Relaxed structures: Ag2Cu2TiTe4

Biaxial strain was applied to Ag2Cu2TiTe4 in the (001) plane. Positive strain is tensile. Indices refer to the conventional cell of the ordered crystal (I-42m). The atoms and the rest of the lattice relaxed, so that the only stress is the imposed one.

Ag2Cu2TiTe4 (I-42m), relaxed in r2SCAN+rVV10:
{"group": "I-42m", "cell": {"a": 6.015, "c": 12.962}, "sites": [["Ag", "4e", 0, 0, 0.2366], ["Cu", "4c", 0, 0.5, 0], ["Te", "8i", 0.2402, 0.2402, 0.3878], ["Ti", "2a", 0, 0, 0]]}

Ag2Cu2TiTe4 (I-42m), relaxed in r2SCAN0:
{"group": "I-42m", "cell": {"a": 6.092, "c": 13.017}, "sites": [["Ag", "4e", 0, 0, 0.2398], ["Cu", "4c", 0, 0.5, 0], ["Te", "8i", 0.2461, 0.2461, 0.3889], ["Ti", "2a", 0, 0, 0]]}

Ag2Cu2TiTe4 (I-42m), -1.5% biaxial strain in the (001) plane, relaxed in HSE06:
{"group": "I-42m", "cell": {"a": 6.024, "c": 13.243}, "sites": [["Ag", "4e", 0, 0, 0.2379], ["Cu", "4c", 0, 0.5, 0], ["Te", "8i", 0.2436, 0.2436, 0.3888], ["Ti", "2a", 0, 0, 0]]}

Ag2Cu2TiTe4 (I-42m), -1.5% biaxial strain in the (001) plane, relaxed in PBEsol:
{"group": "I-42m", "cell": {"a": 5.888, "c": 13.031}, "sites": [["Ag", "4e", 0, 0, 0.2341], ["Cu", "4c", 0, 0.5, 0], ["Te", "8i", 0.2364, 0.2364, 0.3871], ["Ti", "2a", 0, 0, 0]]}

Ag2Cu2TiTe4 (I-42m), -1.5% biaxial strain in the (001) plane, relaxed in r2SCAN:
{"group": "I-42m", "cell": {"a": 5.973, "c": 13.232}, "sites": [["Ag", "4e", 0, 0, 0.2357], ["Cu", "4c", 0, 0.5, 0], ["Te", "8i", 0.2398, 0.2398, 0.3884], ["Ti", "2a", 0, 0, 0]]}

Ag2Cu2TiTe4 (I-42m), -1.5% biaxial strain in the (001) plane, relaxed in r2SCAN+rVV10:
{"group": "I-42m", "cell": {"a": 5.925, "c": 13.172}, "sites": [["Ag", "4e", 0, 0, 0.2354], ["Cu", "4c", 0, 0.5, 0], ["Te", "8i", 0.2383, 0.2383, 0.3878], ["Ti", "2a", 0, 0, 0]]}

Ag2Cu2TiTe4 (I-42m), -1.5% biaxial strain in the (001) plane, relaxed in r2SCAN0:
{"group": "I-42m", "cell": {"a": 6.001, "c": 13.218}, "sites": [["Ag", "4e", 0, 0, 0.2384], ["Cu", "4c", 0, 0.5, 0], ["Te", "8i", 0.244, 0.244, 0.3889], ["Ti", "2a", 0, 0, 0]]}

Ag2Cu2TiTe4 (I-42m), -0.75% biaxial strain in the (001) plane, relaxed in HSE06:
{"group": "I-42m", "cell": {"a": 6.07, "c": 13.145}, "sites": [["Ag", "4e", 0, 0, 0.2386], ["Cu", "4c", 0, 0.5, 0], ["Te", "8i", 0.2447, 0.2447, 0.3888], ["Ti", "2a", 0, 0, 0]]}

Ag2Cu2TiTe4 (I-42m), -0.75% biaxial strain in the (001) plane, relaxed in PBEsol:
{"group": "I-42m", "cell": {"a": 5.932, "c": 12.927}, "sites": [["Ag", "4e", 0, 0, 0.2347], ["Cu", "4c", 0, 0.5, 0], ["Te", "8i", 0.2374, 0.2374, 0.3871], ["Ti", "2a", 0, 0, 0]]}

Ag2Cu2TiTe4 (I-42m), -0.75% biaxial strain in the (001) plane, relaxed in r2SCAN:
{"group": "I-42m", "cell": {"a": 6.019, "c": 13.127}, "sites": [["Ag", "4e", 0, 0, 0.2364], ["Cu", "4c", 0, 0.5, 0], ["Te", "8i", 0.2408, 0.2408, 0.3884], ["Ti", "2a", 0, 0, 0]]}

Ag2Cu2TiTe4 (I-42m), -0.75% biaxial strain in the (001) plane, relaxed in r2SCAN+rVV10:
{"group": "I-42m", "cell": {"a": 5.97, "c": 13.066}, "sites": [["Ag", "4e", 0, 0, 0.2359], ["Cu", "4c", 0, 0.5, 0], ["Te", "8i", 0.2392, 0.2392, 0.3878], ["Ti", "2a", 0, 0, 0]]}

Ag2Cu2TiTe4 (I-42m), -0.75% biaxial strain in the (001) plane, relaxed in r2SCAN0:
{"group": "I-42m", "cell": {"a": 6.047, "c": 13.117}, "sites": [["Ag", "4e", 0, 0, 0.239], ["Cu", "4c", 0, 0.5, 0], ["Te", "8i", 0.2451, 0.2451, 0.3889], ["Ti", "2a", 0, 0, 0]]}

Ag2Cu2TiTe4 (I-42m), +0.75% biaxial strain in the (001) plane, relaxed in HSE06:
{"group": "I-42m", "cell": {"a": 6.162, "c": 12.95}, "sites": [["Ag", "4e", 0, 0, 0.2401], ["Cu", "4c", 0, 0.5, 0], ["Te", "8i", 0.2468, 0.2468, 0.3888], ["Ti", "2a", 0, 0, 0]]}

Ag2Cu2TiTe4 (I-42m), +0.75% biaxial strain in the (001) plane, relaxed in PBEsol:
{"group": "I-42m", "cell": {"a": 6.022, "c": 12.725}, "sites": [["Ag", "4e", 0, 0, 0.2361], ["Cu", "4c", 0, 0.5, 0], ["Te", "8i", 0.2394, 0.2394, 0.3871], ["Ti", "2a", 0, 0, 0]]}

Ag2Cu2TiTe4 (I-42m), +0.75% biaxial strain in the (001) plane, relaxed in r2SCAN:
{"group": "I-42m", "cell": {"a": 6.11, "c": 12.926}, "sites": [["Ag", "4e", 0, 0, 0.2377], ["Cu", "4c", 0, 0.5, 0], ["Te", "8i", 0.2427, 0.2427, 0.3884], ["Ti", "2a", 0, 0, 0]]}

Ag2Cu2TiTe4 (I-42m), +0.75% biaxial strain in the (001) plane, relaxed in r2SCAN+rVV10:
{"group": "I-42m", "cell": {"a": 6.061, "c": 12.859}, "sites": [["Ag", "4e", 0, 0, 0.2373], ["Cu", "4c", 0, 0.5, 0], ["Te", "8i", 0.2412, 0.2412, 0.3878], ["Ti", "2a", 0, 0, 0]]}

Ag2Cu2TiTe4 (I-42m), +0.75% biaxial strain in the (001) plane, relaxed in r2SCAN0:
{"group": "I-42m", "cell": {"a": 6.138, "c": 12.919}, "sites": [["Ag", "4e", 0, 0, 0.2405], ["Cu", "4c", 0, 0.5, 0], ["Te", "8i", 0.2471, 0.2471, 0.3888], ["Ti", "2a", 0, 0, 0]]}

Ag2Cu2TiTe4 (I-42m), +1.5% biaxial strain in the (001) plane, relaxed in HSE06:
{"group": "I-42m", "cell": {"a": 6.208, "c": 12.852}, "sites": [["Ag", "4e", 0, 0, 0.2409], ["Cu", "4c", 0, 0.5, 0], ["Te", "8i", 0.2478, 0.2478, 0.3887], ["Ti", "2a", 0, 0, 0]]}

Ag2Cu2TiTe4 (I-42m), +1.5% biaxial strain in the (001) plane, relaxed in PBEsol:
{"group": "I-42m", "cell": {"a": 6.067, "c": 12.626}, "sites": [["Ag", "4e", 0, 0, 0.2369], ["Cu", "4c", 0, 0.5, 0], ["Te", "8i", 0.2404, 0.2404, 0.3871], ["Ti", "2a", 0, 0, 0]]}

Ag2Cu2TiTe4 (I-42m), +1.5% biaxial strain in the (001) plane, relaxed in r2SCAN:
{"group": "I-42m", "cell": {"a": 6.155, "c": 12.829}, "sites": [["Ag", "4e", 0, 0, 0.2384], ["Cu", "4c", 0, 0.5, 0], ["Te", "8i", 0.2437, 0.2437, 0.3883], ["Ti", "2a", 0, 0, 0]]}

Ag2Cu2TiTe4 (I-42m), +1.5% biaxial strain in the (001) plane, relaxed in r2SCAN+rVV10:
{"group": "I-42m", "cell": {"a": 6.106, "c": 12.757}, "sites": [["Ag", "4e", 0, 0, 0.2381], ["Cu", "4c", 0, 0.5, 0], ["Te", "8i", 0.2422, 0.2422, 0.3878], ["Ti", "2a", 0, 0, 0]]}

Ag2Cu2TiTe4 (I-42m), +1.5% biaxial strain in the (001) plane, relaxed in r2SCAN0:
{"group": "I-42m", "cell": {"a": 6.184, "c": 12.821}, "sites": [["Ag", "4e", 0, 0, 0.2413], ["Cu", "4c", 0, 0.5, 0], ["Te", "8i", 0.2482, 0.2482, 0.3888], ["Ti", "2a", 0, 0, 0]]}

Ag2Cu2TiTe4 (I-42m), +1.5% biaxial strain in the (001) plane, other dimensions held, relaxed in HSE06:
{"group": "I-42m", "cell": {"a": 6.208, "c": 13.043}, "sites": [["Ag", "4e", 0, 0, 0.2398], ["Cu", "4c", 0, 0.5, 0], ["Te", "8i", 0.2481, 0.2481, 0.3894], ["Ti", "2a", 0, 0, 0]]}

Ag2Cu2TiTe4 (I-42m), +1.5% biaxial strain in the (001) plane, other dimensions held, relaxed in PBEsol:
{"group": "I-42m", "cell": {"a": 6.067, "c": 12.825}, "sites": [["Ag", "4e", 0, 0, 0.2362], ["Cu", "4c", 0, 0.5, 0], ["Te", "8i", 0.2407, 0.2407, 0.3876], ["Ti", "2a", 0, 0, 0]]}

Ag2Cu2TiTe4 (I-42m), +1.5% biaxial strain in the (001) plane, other dimensions held, relaxed in r2SCAN:
{"group": "I-42m", "cell": {"a": 6.155, "c": 13.029}, "sites": [["Ag", "4e", 0, 0, 0.2376], ["Cu", "4c", 0, 0.5, 0], ["Te", "8i", 0.244, 0.244, 0.3889], ["Ti", "2a", 0, 0, 0]]}

Ag2Cu2TiTe4 (I-42m), +1.5% biaxial strain in the (001) plane, other dimensions held, relaxed in r2SCAN+rVV10:
{"group": "I-42m", "cell": {"a": 6.106, "c": 12.962}, "sites": [["Ag", "4e", 0, 0, 0.2374], ["Cu", "4c", 0, 0.5, 0], ["Te", "8i", 0.2425, 0.2425, 0.3883], ["Ti", "2a", 0, 0, 0]]}

Ag2Cu2TiTe4 (I-42m), +1.5% biaxial strain in the (001) plane, other dimensions held, relaxed in r2SCAN0:
{"group": "I-42m", "cell": {"a": 6.184, "c": 13.019}, "sites": [["Ag", "4e", 0, 0, 0.2403], ["Cu", "4c", 0, 0.5, 0], ["Te", "8i", 0.2484, 0.2484, 0.3894], ["Ti", "2a", 0, 0, 0]]}
